Relaxed surfaces of Ti2B2Ag5 (Pmmn)

Miller indices refer to the conventional cell with roughly a = 3.2 Å, b = 3.0 Å, c = 26.8 Å. A slab's termination, or an adsorbate's site, needn't be the most stable one. Unless it was free, the lattice is the bulk crystal's, which may come from another functional.

A (001) slab (10 Ag, 4 B and 4 Ti atoms), relaxed in r2SCAN with the first 12 atoms held:
18
Lattice="3.029 0 0 0 3.2325 0 0 0 39.3657" pbc="T T F"
Ag 1.515 0 12.755
Ag 0 1.616 14.542
Ag 1.515 0 16.347
Ag 0 1.616 18.119
Ti 1.515 0 19.946
B 0 1.616 20.717
B 1.515 1.616 21.633
Ti 0 0 22.384
Ti 1.515 1.616 24.173
B 0 0 24.925
B 1.515 0 25.84
Ti 0 1.616 26.612
Ag 0 1.616 7.41
Ag 1.515 0 9.15
Ag 0 1.616 10.962
Ag 1.515 0 28.419
Ag 0 1.616 30.189
Ag 1.515 0 31.942

A (001) slab (10 Ag, 4 B and 4 Ti atoms), relaxed in r2SCAN:
18
Lattice="3.029 0 0 0 3.2325 0 0 0 39.3522" pbc="T T F"
Ag 0 1.616 7.448
Ag 1.515 0 9.189
Ag 0 1.616 10.981
Ag 1.515 0 12.773
Ag 0 1.616 14.533
Ti 1.515 0 16.347
B 0 1.616 17.114
B 1.515 1.616 18.03
Ti 0 0 18.783
Ti 1.515 1.616 20.569
B 0 0 21.322
B 1.515 0 22.238
Ti 0 1.616 23.005
Ag 1.515 0 24.819
Ag 0 1.616 26.579
Ag 1.515 0 28.371
Ag 0 1.616 30.163
Ag 1.515 0 31.904
